Relaxed point defects in CaHf2SiO7 (Cmcm)

Each is one defect in a periodic cell, named by the atoms that it adds and removes. Nearby atoms may have rearranged, and its site needn't be the most stable one. Unless it was free, the lattice is the bulk crystal's, which may come from another functional.

One interstitial O atom (Ca8Hf16O57Si8, charge -2), loosely relaxed in r2SCAN:
89
Lattice="-7.1492 0 6.8457 -7.1492 0 -6.8457 0 -9.7057 6.8457" pbc="T T T"
O -7.306 -1.702 -5.137
Ca -7.3 -0.006 -3.521
Si -7.159 -4.813 -3.421
O -9.444 -1.252 -3.25
O -4.701 -1.253 -3.129
O -7.149 -1.511 -1.783
O -7.161 -4.277 -1.711
Hf -8.797 -2.675 -1.744
Hf -5.482 -2.605 -1.725
O -11.855 -1.252 -0.292
O -9.331 -1.234 -0.263
O -8.472 -6.05 -0.233
O -5.881 -6.086 -0.212
O -2.295 -1.253 -0.174
O -4.891 -1.202 -0.21
Si -10.591 -0.021 -0.076
Ca -3.746 -4.929 0.024
Ca -10.794 -4.752 0.008
Si -7.163 -4.845 0.023
Ca -0.139 -0.007 0.095
O -8.488 -3.575 0.169
O -5.884 -3.58 0.206
O -5.71 -9.696 1.717
O -7.242 -7.963 1.707
Hf -5.326 -7.636 1.713
Hf -8.837 -6.903 1.71
O -3.565 -6.433 1.711
O -10.785 -6.209 1.711
O -7.333 -5.25 1.711
O -3.664 -3.399 1.711
O -10.766 -3.217 1.711
Hf -2.001 -2.273 1.71
Hf -9.073 -2.191 1.71
Hf -5.262 -2.187 1.711
Hf -12.42 -1.954 1.713
O -7.146 -1.429 1.71
O -3.618 -0.555 1.711
O -10.473 -0.502 1.711
O -9.436 -8.427 3.148
O -1.349 -3.658 3.214
O -13.01 -3.556 3.233
O -5.884 -3.581 3.215
O -8.489 -3.576 3.252
Si -10.71 -9.683 3.404
O -4.662 -8.407 3.428
Ca -3.747 -4.929 3.398
Ca -10.794 -4.751 3.415
Si -7.162 -4.846 3.399
Si -10.588 -0.021 3.499
O -5.881 -6.089 3.629
O -1.275 -6.104 3.636
O -13.007 -6.046 3.624
O -4.889 -1.204 3.632
O -8.47 -6.052 3.655
O -9.328 -1.234 3.684
O -10.575 -9.165 5.067
O -7.149 -8.254 5.081
Hf -9.061 -7.477 5.103
Hf -12.41 -7.433 5.111
O -10.725 -6.355 5.09
O -7.159 -4.278 5.133
O -3.578 -3.405 5.069
Hf -5.482 -2.608 5.148
O -3.423 -9.166 5.201
Hf -1.911 -7.477 5.167
Hf -5.26 -7.433 5.159
O -3.576 -6.355 5.178
O -10.727 -3.404 5.199
Hf -8.796 -2.676 5.165
O -7.148 -1.513 5.203
O -8.425 -6.104 6.632
O -5.858 -6.048 6.644
Ca -7.161 -9.702 6.813
O -11.817 -8.408 6.843
Si -7.158 -4.814 6.843
Si -3.559 -9.683 6.865
O -9.325 -8.465 7.011
O -5.86 -3.559 7.035
O -4.871 -8.431 7.05
O -2.287 -8.428 7.121
O -8.497 -3.658 7.053
O -7.129 -8.178 8.556
Hf -8.776 -7.038 8.556
Hf -5.501 -7.032 8.557
O -7.147 -5.388 8.557
O -9.323 -8.465 10.104
O -4.872 -8.431 10.062
Ca -7.161 -9.702 10.3
O -7.149 -8.253 12.031

One interstitial O atom (Ca8Hf16O57Si8), loosely relaxed in r2SCAN:
89
Lattice="-7.1492 0 6.8457 -7.1492 0 -6.8457 0 -9.7057 6.8457" pbc="T T T"
O -7.135 -1.451 -5.134
Si -10.708 -0.033 -3.414
Ca -7.163 -0.009 -3.41
Si -3.598 -0.004 -3.423
O -4.882 -1.254 -3.214
O -9.356 -1.231 -3.198
O -7.16 -4.303 -1.702
Hf -8.788 -2.668 -1.715
Hf -5.465 -2.637 -1.7
O -7.134 -1.533 -1.67
O -4.726 -1.334 -0.279
O -8.477 -6.089 -0.21
O -5.881 -6.12 -0.219
O -12.032 -1.253 -0.209
O -9.445 -1.252 -0.198
O -2.204 -1.231 -0.224
Si -7.155 -4.87 0
Si -10.749 -0.003 0
Si -3.557 -0.033 -0.01
O -8.44 -3.613 0.236
O -5.829 -3.646 0.217
O -7.176 -8.198 1.712
Hf -8.83 -7.073 1.711
Hf -5.523 -7.074 1.711
O -10.746 -6.335 1.711
O -3.627 -6.305 1.711
O -7.156 -5.436 1.711
O -10.766 -3.373 1.711
O -3.504 -3.372 1.712
Hf -9.175 -2.272 1.712
Hf -5.149 -2.285 1.711
Hf -12.418 -2.218 1.711
Hf -1.888 -2.203 1.711
O -7.192 -1.607 1.72
O -10.755 -0.581 1.711
O -3.505 -0.598 1.711
O -6.157 -0.53 1.701
O -9.44 -8.465 3.215
O -4.902 -8.484 3.216
O -12.997 -3.627 3.214
O -8.439 -3.614 3.186
O -5.828 -3.648 3.206
O -1.278 -3.601 3.217
Ca -10.776 -4.893 3.426
Si -7.155 -4.87 3.423
Ca -3.599 -4.871 3.438
Si -0.005 -4.854 3.422
O -13.023 -6.115 3.631
O -8.477 -6.089 3.632
O -5.881 -6.121 3.642
O -1.33 -6.077 3.64
O -9.445 -1.251 3.621
O -4.732 -1.332 3.699
O -10.721 -9.152 5.14
O -3.571 -9.152 5.129
O -7.185 -8.241 5.131
Hf -12.405 -7.529 5.121
Hf -9.098 -7.485 5.122
Hf -5.255 -7.53 5.148
Hf -1.948 -7.487 5.145
O -10.762 -6.393 5.136
O -3.612 -6.394 5.133
O -7.16 -4.303 5.125
O -10.697 -3.427 5.11
Hf -8.788 -2.667 5.137
Hf -5.466 -2.639 5.123
O -7.133 -1.533 5.093
O -3.548 -3.426 5.157
O -8.48 -6.077 6.629
O -5.874 -6.116 6.637
Ca -7.349 -9.674 6.817
Ca -10.747 -4.87 6.832
Si -7.155 -4.854 6.846
Ca -3.624 -4.893 6.841
Ca -7.165 -0.008 6.833
O -12.051 -8.483 7.053
O -9.461 -8.458 7.063
O -4.875 -8.502 7.053
O -2.288 -8.466 7.053
O -8.426 -3.6 7.051
O -5.847 -3.628 7.054
O -7.223 -8.098 8.556
Hf -5.513 -7.112 8.557
Hf -8.842 -7.009 8.558
O -7.17 -5.395 8.557
O -9.46 -8.459 10.051
O -4.877 -8.502 10.062
Ca -7.332 -9.674 10.293
O -7.184 -8.241 11.982

One interstitial O atom (Ca8Hf16O57Si8, charge +2), loosely relaxed in r2SCAN:
89
Lattice="-7.1492 0 6.8457 -7.1492 0 -6.8457 0 -9.7057 6.8457" pbc="T T T"
O -7.154 -1.46 -5.149
Si -10.694 -0.044 -3.416
Ca -7.149 -0.041 -3.393
O -9.416 -1.265 -3.184
O -4.857 -1.247 -3.213
O -7.167 -4.326 -1.721
Hf -8.783 -2.692 -1.728
Hf -5.462 -2.664 -1.747
O -7.127 -1.573 -1.701
O -8.381 -6.158 -0.203
O -5.734 -5.893 -0.153
O -9.349 -1.303 -0.227
O -4.866 -1.291 -0.193
O -2.271 -1.258 -0.209
O -11.96 -1.235 -0.203
Si -7.232 -4.861 0.021
Si -10.563 -0.142 -0.025
Ca -7.115 -0.047 0.007
Si -3.564 -0.039 0.009
O -8.474 -3.665 0.223
O -5.885 -3.698 0.218
Hf -8.813 -7.095 1.745
O -3.597 -6.357 1.736
O -10.726 -6.331 1.707
O -3.577 -3.362 1.702
O -10.728 -3.343 1.715
Hf -12.385 -2.216 1.701
Hf -1.913 -2.23 1.714
O -7.133 -1.525 1.703
O -10.63 -0.624 1.728
O -3.546 -0.6 1.72
O -7.147 -8.183 1.822
O -7.175 -5.427 1.753
Hf -9.057 -2.255 1.751
Hf -5.201 -2.22 1.766
Hf -5.535 -6.996 1.946
O -13.02 -3.607 3.198
O -8.461 -3.626 3.227
O -5.86 -3.619 3.234
O -1.307 -3.628 3.194
O -9.437 -8.494 3.25
O -4.872 -8.455 3.298
Ca -10.677 -4.856 3.417
Ca -3.534 -4.854 3.437
Si -0.024 -4.838 3.39
Ca -7.206 -0.058 3.407
O -12.993 -6.062 3.542
Si -7.182 -4.842 3.46
Si -10.698 -0.029 3.452
O -1.301 -6.102 3.618
O -4.862 -1.25 3.637
O -8.459 -6.101 3.67
O -5.869 -6.068 3.717
O -9.407 -1.26 3.671
Hf -12.381 -7.471 4.785
Hf -1.931 -7.505 5.121
O -10.743 -6.416 5.122
O -3.567 -3.392 5.139
Hf -5.489 -2.649 5.147
O -10.784 -9.161 5.182
O -3.549 -9.177 5.157
O -7.14 -8.264 5.155
Hf -9.054 -7.515 5.154
Hf -5.219 -7.535 5.181
O -3.571 -6.386 5.152
O -7.175 -4.287 5.153
O -10.71 -3.423 5.152
Hf -8.794 -2.655 5.16
O -7.136 -1.526 5.166
O -8.461 -6.112 6.639
O -5.86 -6.096 6.622
Ca -0.158 -9.693 6.844
O -12.73 -8.044 6.751
Ca -3.597 -4.848 6.849
Ca -10.614 -4.902 6.851
Si -7.163 -4.849 6.851
O -9.382 -8.53 7.049
O -4.868 -8.501 7.059
O -2.27 -8.485 7.075
O -8.448 -3.623 7.076
O -5.847 -3.618 7.059
O -11.825 -8.674 7.557
Hf -5.501 -7.059 8.453
O -7.17 -5.417 8.537
O -7.141 -8.196 8.563
Hf -8.801 -7.093 8.57
O -4.844 -8.51 9.963
O -9.434 -8.486 10.061
O -7.162 -8.221 11.87

One interstitial O atom (Ca8Hf16O57Si8, charge -1, atomic moments summing to 0.9 μB), loosely relaxed in r2SCAN:
89
Lattice="-7.1492 0 6.8457 -7.1492 0 -6.8457 0 -9.7057 6.8457" pbc="T T T"
O -7.287 -1.692 -5.145
O -5.841 -0.279 -5.116
Si -7.159 -4.834 -3.415
O -9.45 -1.231 -3.216
O -4.711 -1.273 -3.114
O -7.138 -1.512 -1.756
O -7.16 -4.282 -1.71
Hf -8.792 -2.645 -1.716
Hf -5.462 -2.6 -1.722
O -11.876 -1.267 -0.302
O -8.455 -6.058 -0.209
O -5.847 -6.072 -0.207
O -9.353 -1.209 -0.237
O -4.885 -1.209 -0.206
O -2.303 -1.233 -0.21
Ca -3.597 -4.863 -0.006
Si -7.147 -4.822 0.002
O -8.444 -3.584 0.208
O -5.859 -3.584 0.203
O -7.198 -8.038 1.71
Hf -5.475 -7.078 1.712
Hf -8.831 -6.981 1.71
O -10.765 -6.261 1.711
O -3.552 -6.305 1.711
O -7.153 -5.356 1.711
O -3.638 -3.367 1.711
O -10.709 -3.294 1.71
Hf -12.405 -2.169 1.714
Hf -9.067 -2.175 1.711
Hf -5.259 -2.189 1.711
Hf -2.005 -2.235 1.708
O -7.143 -1.429 1.71
O -3.596 -0.552 1.711
O -10.579 -0.531 1.711
O -9.437 -8.439 3.187
O -4.791 -8.41 3.24
O -13.002 -3.596 3.226
O -8.445 -3.585 3.214
O -5.859 -3.583 3.219
O -1.341 -3.635 3.221
Si -10.728 -9.683 3.418
Ca -7.257 -9.699 3.377
Ca -3.596 -4.863 3.428
Ca -10.761 -4.809 3.421
Si -7.148 -4.822 3.42
O -13.008 -6.076 3.638
O -8.453 -6.058 3.632
O -5.846 -6.071 3.629
O -1.288 -6.093 3.641
O -4.883 -1.211 3.629
O -9.346 -1.208 3.657
O -10.689 -9.116 5.116
O -7.147 -8.236 5.103
Hf -12.377 -7.49 5.139
Hf -9.06 -7.474 5.123
Hf -5.227 -7.492 5.126
Hf -1.911 -7.477 5.147
O -10.724 -6.362 5.113
O -7.158 -4.281 5.132
O -3.557 -3.396 5.115
Hf -8.792 -2.643 5.139
Hf -5.465 -2.603 5.145
O -3.538 -9.115 5.152
O -3.574 -6.362 5.155
O -10.706 -3.399 5.154
O -7.137 -1.512 5.176
O -8.439 -6.093 6.626
O -5.861 -6.079 6.629
Si -10.674 -9.7 6.829
Ca -7.16 -9.694 6.824
Si -3.577 -9.683 6.849
Si -7.158 -4.835 6.837
Ca -3.614 -4.809 6.846
Ca -0.073 -9.699 6.892
O -11.946 -8.411 7.026
O -9.387 -8.444 7.035
O -8.491 -3.637 7.045
O -5.851 -3.599 7.042
O -4.874 -8.442 7.055
O -2.286 -8.439 7.081
O -7.148 -8.177 8.555
Hf -8.795 -7.046 8.558
Hf -5.512 -7.04 8.555
O -7.155 -5.398 8.556
O -9.384 -8.444 10.079
O -4.876 -8.443 10.057
Si -10.67 -9.7 10.285
Ca -7.163 -9.695 10.288
O -7.146 -8.236 12.009

One interstitial O atom (Ca8Hf16O57Si8, charge +1, atomic moments summing to 0.9 μB), loosely relaxed in r2SCAN:
89
Lattice="-7.1492 0 6.8457 -7.1492 0 -6.8457 0 -9.7057 6.8457" pbc="T T T"
O -7.149 -1.465 -5.15
Si -10.71 -0.026 -3.404
Ca -7.132 -0.037 -3.398
O -9.417 -1.257 -3.186
O -4.848 -1.249 -3.218
O -7.162 -4.311 -1.723
Hf -8.776 -2.688 -1.719
Hf -5.472 -2.662 -1.725
O -7.126 -1.558 -1.705
O -8.414 -6.134 -0.201
O -5.808 -6 -0.222
O -11.933 -1.258 -0.2
O -9.337 -1.304 -0.222
O -4.87 -1.267 -0.2
O -2.286 -1.263 -0.201
Ca -10.728 -4.852 0.007
Si -7.184 -4.858 0.012
Si -10.559 -0.134 -0.004
Ca -7.13 -0.027 0.01
Si -3.579 -0.027 0.012
Ca -0.246 -0.006 -0.007
O -8.454 -3.652 0.225
O -5.862 -3.652 0.211
Hf -8.815 -7.079 1.739
O -10.73 -6.326 1.714
O -3.592 -6.332 1.725
O -7.148 -5.429 1.734
O -10.721 -3.35 1.721
O -3.575 -3.349 1.71
Hf -12.37 -2.211 1.7
Hf -5.216 -2.221 1.738
Hf -1.916 -2.226 1.727
O -7.135 -1.498 1.715
O -10.587 -0.65 1.74
O -3.564 -0.587 1.724
O -7.167 -8.185 1.822
Hf -9.042 -2.261 1.75
Hf -5.52 -7.044 1.866
O -9.446 -8.483 3.246
O -13.014 -3.603 3.203
O -8.446 -3.633 3.227
O -5.85 -3.622 3.231
O -1.3 -3.619 3.196
O -4.876 -8.47 3.285
Ca -10.687 -4.857 3.42
Si -7.158 -4.856 3.448
Ca -3.563 -4.854 3.431
Si -0.02 -4.834 3.392
Ca -7.183 -0.043 3.423
Si -10.688 -0.033 3.45
O -13.006 -6.056 3.566
O -1.315 -6.085 3.619
O -4.864 -1.246 3.647
O -8.455 -6.1 3.655
O -5.859 -6.09 3.675
O -9.39 -1.257 3.691
Hf -12.414 -7.451 4.876
O -7.143 -8.258 5.145
Hf -1.937 -7.492 5.117
O -10.742 -6.409 5.133
O -3.589 -6.374 5.147
O -7.159 -4.298 5.149
O -10.711 -3.418 5.144
O -3.555 -3.398 5.139
O -10.749 -9.152 5.193
O -3.552 -9.166 5.155
Hf -9.059 -7.521 5.152
Hf -5.226 -7.529 5.161
Hf -8.794 -2.664 5.158
Hf -5.473 -2.641 5.152
O -7.135 -1.536 5.173
O -8.466 -6.105 6.637
O -5.865 -6.099 6.626
O -12.789 -8.303 6.714
Si -7.16 -4.853 6.849
Ca -10.663 -4.883 6.853
O -9.33 -8.536 7.048
O -4.877 -8.488 7.06
O -2.287 -8.477 7.078
O -8.447 -3.622 7.073
O -5.844 -3.619 7.061
O -11.721 -8.644 7.575
Hf -5.5 -7.058 8.485
O -7.167 -5.415 8.54
O -7.14 -8.185 8.577
Hf -8.804 -7.082 8.564
O -9.444 -8.477 10.049
O -4.858 -8.489 10.004
O -7.207 -8.208 11.866
